Relaxed structures: P63/mmc TaS2(0001) on Pm-3m ScF3(110)

12 cells of TaS2(0001) on 5 of ScF3(110), with [1-210] along [1-1-2]; the film is strained by +1.1% and −0.9% in the plane and −0.1% along its normal. The learned potential PET-MAD placed the film on the substrate, for up to three pairs of terminations. DFT then relaxed up to 6 Å on each side of the interface, with the rest of the substrate held and the rest of the film rigid, and the same atoms of each slab alone.

The interface (105 F, 48 S, 35 Sc and 24 Ta atoms), relaxed in r2SCAN+rVV10:
212
Lattice="-8.0631 5.7015 0 -4.0316 -11.403 0 0 0 44.8" pbc="T T F"
F -4.032 -10.686 6.523
F -8.063 -4.984 6.523
F -4.032 -4.984 6.523
F -8.063 0.717 6.523
F -4.032 0.717 6.523
Sc -4.026 -11.39 8.211
F -10.074 -5.936 8.241
F -6.043 -5.936 8.241
Sc -8.058 -5.689 8.211
Sc -4.026 -5.689 8.211
F -10.074 -0.234 8.241
F -6.043 -0.234 8.241
F -2.011 -0.234 8.241
Sc -8.058 0.013 8.211
Sc -4.026 0.013 8.211
F -8.064 -7.319 9.442
F -4.032 -7.319 9.442
F -8.064 -1.617 9.442
F -4.032 -1.617 9.442
F -8.064 4.084 9.442
F -4.03 -10.021 9.616
F -8.062 -4.319 9.616
F -4.03 -4.319 9.616
F -8.062 1.382 9.616
F -4.03 1.382 9.616
F -6.045 -8.553 11.028
Sc -8.06 -8.549 11.002
Sc -4.029 -8.549 11.002
F -10.076 -2.851 11.028
F -6.045 -2.851 11.028
F -2.013 -2.851 11.028
Sc -8.06 -2.848 11.002
Sc -4.029 -2.848 11.002
Sc -8.06 2.854 11.002
F -6.045 2.85 11.028
F -4.032 -9.978 12.419
F -8.063 -7.127 12.419
F -4.032 -7.127 12.419
F -8.063 -4.276 12.419
F -4.032 -4.276 12.419
F -8.063 -1.425 12.419
F -4.032 -1.425 12.419
F -8.063 1.425 12.419
F -4.032 1.425 12.419
F -8.063 4.276 12.419
F -10.079 -5.702 13.844
Sc -8.063 -5.702 13.844
F -6.047 -5.702 13.844
Sc -4.032 -5.702 13.844
F -2.016 -5.702 13.844
Sc -8.063 0 13.844
F -6.047 0 13.844
Sc -4.032 0 13.844
F -2.016 0 13.844
Sc 0 0 13.844
F -4.032 -9.978 15.269
F -8.063 -7.127 15.269
F -4.032 -7.127 15.269
F -8.063 -4.276 15.269
F -4.032 -4.276 15.269
F -8.063 -1.425 15.269
F -4.032 -1.425 15.269
F -8.063 1.425 15.269
F -4.032 1.425 15.269
F -8.063 4.276 15.269
F -6.047 -8.552 16.695
Sc -4.032 -8.552 16.695
F -10.079 -2.851 16.695
Sc -8.063 -2.851 16.695
F -6.047 -2.851 16.695
Sc -4.032 -2.851 16.695
F -2.016 -2.851 16.695
Sc -8.063 2.851 16.695
F -6.047 2.851 16.695
Sc -4.032 2.851 16.695
F -4.032 -9.978 18.12
F -8.063 -7.127 18.12
F -4.032 -7.127 18.12
F -8.063 -4.276 18.12
F -4.032 -4.276 18.12
F -8.063 -1.425 18.12
F -4.032 -1.425 18.12
F -8.063 1.425 18.12
F -4.032 1.425 18.12
F -8.063 4.276 18.12
F -10.079 -5.702 19.546
Sc -8.063 -5.702 19.546
F -6.047 -5.702 19.546
Sc -4.032 -5.702 19.546
F -2.016 -5.702 19.546
Sc -8.063 0 19.546
F -6.047 0 19.546
Sc -4.032 0 19.546
F -2.016 0 19.546
Sc 0 0 19.546
F -4.032 -9.978 20.971
F -8.063 -7.127 20.971
F -4.032 -7.127 20.971
F -8.063 -4.276 20.971
F -4.032 -4.276 20.971
F -8.063 -1.425 20.971
F -4.032 -1.425 20.971
F -8.063 1.425 20.971
F -4.032 1.425 20.971
F -8.063 4.276 20.971
F -6.044 2.856 22.344
Sc -4.033 -8.573 22.38
F -6.054 -8.483 22.397
F -6.045 -2.908 22.408
F -10.081 -2.842 22.354
Sc -8.064 -2.833 22.406
Sc -4.024 -2.836 22.401
F -2.01 -2.806 22.363
Sc -4.036 2.817 22.378
Sc -8.061 2.865 22.398
F -4.121 -10.219 23.558
F -4.02 1.199 23.615
F -3.866 -4.364 23.722
F -8.027 1.279 23.659
F -8.172 -4.283 23.819
F -8.025 -1.536 23.922
F -8.173 -7.469 24.028
F -3.942 -7.468 24.032
F -4.066 -1.586 23.953
F -8.051 4.101 23.956
F -6.044 -5.891 24.736
Sc -8.057 -5.787 25.099
Sc -4.037 -5.746 25.102
Sc -4.062 -11.304 25.187
Sc -8.052 0.103 25.224
Sc -4.025 0.074 25.232
F -10.111 -5.848 25.255
F -10.056 -0.233 25.302
F -2.026 -0.33 25.372
F -6.035 -0.249 25.424
F -4.124 -9.839 26.299
F -3.934 1.497 26.388
F -8.076 1.455 26.464
F -4.319 -4.92 26.708
F -7.786 -5.44 26.867
S -6.215 -9.041 29.127
S -3.174 -7.594 29.126
S -5.55 -2.364 29.126
S -2.518 -0.934 29.139
S -8.226 -0.481 29.134
S -5.217 0.947 29.112
S -8.915 -7.141 29.157
S -5.878 -5.711 29.151
S -11.584 -5.223 29.172
S -2.831 -4.275 29.18
S -8.58 -3.774 29.156
S -7.883 2.874 29.158
Ta -4.33 -9.114 30.686
Ta -6.985 -7.291 30.7
Ta -3.997 -5.877 30.706
Ta -9.631 -5.383 30.702
Ta -6.65 -3.981 30.688
Ta -3.641 -2.516 30.69
Ta -9.343 -2.025 30.711
Ta -0.614 -1.115 30.709
Ta -6.302 -0.577 30.697
Ta -3.345 0.828 30.69
Ta -8.967 1.273 30.707
Ta -5.968 2.647 30.712
S -6.213 -9.047 32.248
S -8.906 -7.135 32.25
S -11.588 -5.209 32.218
S -2.847 -4.274 32.232
S -8.567 -3.789 32.25
S -5.559 -2.381 32.221
S -2.527 -0.939 32.23
S -3.181 -7.607 32.258
S -5.885 -5.704 32.263
S -8.221 -0.481 32.255
S -5.204 0.936 32.287
S -7.886 2.867 32.261
S -5.13 -7.487 35.228
S -7.818 -5.587 35.228
S -4.794 -4.161 35.228
S -10.506 -3.686 35.228
S -1.771 -2.736 35.228
S -7.482 -2.261 35.228
S -4.458 -0.836 35.228
S -10.17 -0.36 35.228
S -1.435 0.59 35.228
S -7.146 1.065 35.228
S -4.122 2.49 35.228
S -6.81 4.391 35.228
Ta -4.351 -9.235 36.771
Ta -7.039 -7.335 36.771
Ta -4.016 -5.91 36.771
Ta -9.727 -5.434 36.771
Ta -6.703 -4.009 36.771
Ta -3.68 -2.584 36.771
Ta -9.391 -2.109 36.771
Ta -0.656 -1.158 36.771
Ta -6.367 -0.683 36.771
Ta -3.344 0.742 36.771
Ta -9.055 1.217 36.771
Ta -6.031 2.643 36.771
S -5.131 -7.49 38.33
S -7.819 -5.589 38.33
S -4.795 -4.164 38.33
S -10.507 -3.689 38.33
S -1.772 -2.739 38.33
S -7.483 -2.263 38.33
S -4.459 -0.838 38.33
S -10.171 -0.363 38.33
S -1.435 0.587 38.33
S -7.147 1.063 38.33
S -4.123 2.488 38.33
S -6.811 4.388 38.33

The strained slab of P63/mmc TaS2(0001) alone (48 S and 24 Ta atoms), relaxed in r2SCAN+rVV10:
72
Lattice="-8.0631 5.7015 0 -4.0316 -11.403 0 0 0 22.4" pbc="T T F"
S -6.197 -8.991 6.608
S -3.173 -7.566 6.608
S -8.885 -7.09 6.608
S -5.861 -5.665 6.608
S -11.572 -5.19 6.608
S -2.837 -4.24 6.608
S -8.549 -3.765 6.608
S -5.525 -2.339 6.607
S -2.501 -0.914 6.608
S -8.213 -0.439 6.607
S -5.189 0.987 6.608
S -7.877 2.887 6.608
Ta -4.284 -9.139 8.164
Ta -6.972 -7.24 8.164
Ta -3.947 -5.814 8.164
Ta -9.66 -5.339 8.164
Ta -6.636 -3.912 8.164
Ta -3.612 -2.488 8.164
Ta -9.323 -2.012 8.164
Ta -0.588 -1.062 8.164
Ta -6.3 -0.587 8.164
Ta -3.276 0.839 8.164
Ta -8.987 1.313 8.164
Ta -5.963 2.739 8.164
S -6.196 -8.993 9.711
S -3.173 -7.567 9.711
S -8.884 -7.092 9.711
S -5.86 -5.667 9.71
S -11.571 -5.192 9.711
S -2.837 -4.242 9.711
S -8.548 -3.767 9.711
S -5.524 -2.341 9.711
S -2.501 -0.916 9.711
S -8.212 -0.441 9.711
S -5.188 0.985 9.711
S -7.876 2.885 9.711
S -5.075 -7.405 12.686
S -7.763 -5.504 12.686
S -4.739 -4.079 12.686
S -10.45 -3.604 12.686
S -1.715 -2.653 12.686
S -7.427 -2.178 12.686
S -4.403 -0.753 12.686
S -10.114 -0.278 12.686
S -1.379 0.673 12.686
S -7.091 1.148 12.686
S -4.067 2.573 12.686
S -6.755 4.474 12.686
Ta -4.296 -9.153 14.229
Ta -6.984 -7.252 14.229
Ta -3.96 -5.827 14.229
Ta -9.671 -5.352 14.229
Ta -6.648 -3.926 14.229
Ta -3.624 -2.501 14.229
Ta -9.336 -2.026 14.229
Ta -0.601 -1.076 14.229
Ta -6.312 -0.601 14.229
Ta -3.288 0.825 14.229
Ta -9 1.3 14.229
Ta -5.976 2.725 14.229
S -5.076 -7.407 15.788
S -7.763 -5.507 15.788
S -4.74 -4.081 15.788
S -10.451 -3.606 15.788
S -1.716 -2.656 15.788
S -7.428 -2.181 15.788
S -4.404 -0.755 15.788
S -10.115 -0.28 15.788
S -1.38 0.67 15.788
S -7.091 1.145 15.788
S -4.068 2.57 15.788
S -6.755 4.471 15.788
